Relaxed crystal structures

InP3 (R-3m), relaxed in PBE:
{"group": "R-3m", "cell": {"a": 7.525, "c": 10.166}, "sites": [["In", "6c", 0, 0, 0.2277], ["P", "18h", 0.1484, 0.8516, 0.5536]]}

InBi (P4/nmm), relaxed in PBE:
{"group": "P4/nmm", "origin": 1, "cell": {"a": 4.961, "c": 5.083}, "sites": [["In", "2a", 0, 0, 0], ["Bi", "2c", 0, 0.5, 0.3861]]}

InSb (F-43m), relaxed in PBE:
{"group": "F-43m", "cell": {"a": 6.635}, "sites": [["In", "4a", 0, 0, 0], ["Sb", "4c", 0.25, 0.25, 0.25]]}

InAs (F-43m), relaxed in PBE:
{"group": "F-43m", "cell": {"a": 6.186}, "sites": [["In", "4a", 0, 0, 0], ["As", "4c", 0.25, 0.25, 0.25]]}

SrIn2As2 (P63/mmc), relaxed in PBE:
{"group": "P6_3/mmc", "cell": {"a": 4.3, "c": 18.32}, "sites": [["Sr", "2a", 0, 0, 0], ["In", "4f", "2/3", "1/3", 0.1728], ["As", "4f", "1/3", "2/3", 0.1082]]}

In2SbAs (R3m), relaxed in PBE:
{"group": "R3m", "cell": {"a": 4.536, "c": 22.242}, "sites": [["In", "3a", 0, 0, 0], ["As", "3a", 0, 0, 0.1204], ["In", "3a", 0, 0, 0.4905], ["Sb", "3a", 0, 0, 0.6196]]}

CaIn2As2 (P63/mmc), relaxed in PBE:
{"group": "P6_3/mmc", "cell": {"a": 4.224, "c": 17.887}, "sites": [["Ca", "2a", 0, 0, 0], ["In", "4f", "2/3", "1/3", 0.1709], ["As", "4f", "1/3", "2/3", 0.102]]}

CaIn2AsP (P-3m1), relaxed in PBE:
{"group": "P-3m1", "cell": {"a": 4.146, "c": 17.752}, "sites": [["Ca", "1a", 0, 0, 0], ["Ca", "1b", 0, 0, 0.5], ["As", "2d", "1/3", "2/3", 0.1039], ["In", "2d", "2/3", "1/3", 0.1751], ["In", "2d", "2/3", "1/3", 0.3343], ["P", "2d", "1/3", "2/3", 0.4001]]}

SrIn2AsP (P-3m1), relaxed in PBE:
{"group": "P-3m1", "cell": {"a": 4.228, "c": 18.168}, "sites": [["Sr", "1a", 0, 0, 0], ["Sr", "1b", 0, 0, 0.5], ["As", "2d", "1/3", "2/3", 0.1102], ["In", "2d", "2/3", "1/3", 0.1768], ["In", "2d", "2/3", "1/3", 0.3323], ["P", "2d", "1/3", "2/3", 0.394]]}

InTe (I4/mcm), relaxed in PBE:
{"group": "I4/mcm", "cell": {"a": 8.623, "c": 7.231}, "sites": [["In", "4a", 0, 0, 0.25], ["In", "4b", 0, 0.5, 0.25], ["Te", "8h", 0.1817, 0.6817, 0]]}

CaInGaAs2 (P-3m1), relaxed in PBE:
{"group": "P-3m1", "cell": {"a": 4.125, "c": 17.399}, "sites": [["Ca", "1a", 0, 0, 0], ["Ca", "1b", 0, 0, 0.5], ["As", "2d", "1/3", "2/3", 0.1063], ["In", "2d", "2/3", "1/3", 0.1791], ["Ga", "2d", "2/3", "1/3", 0.332], ["As", "2d", "1/3", "2/3", 0.3909]]}
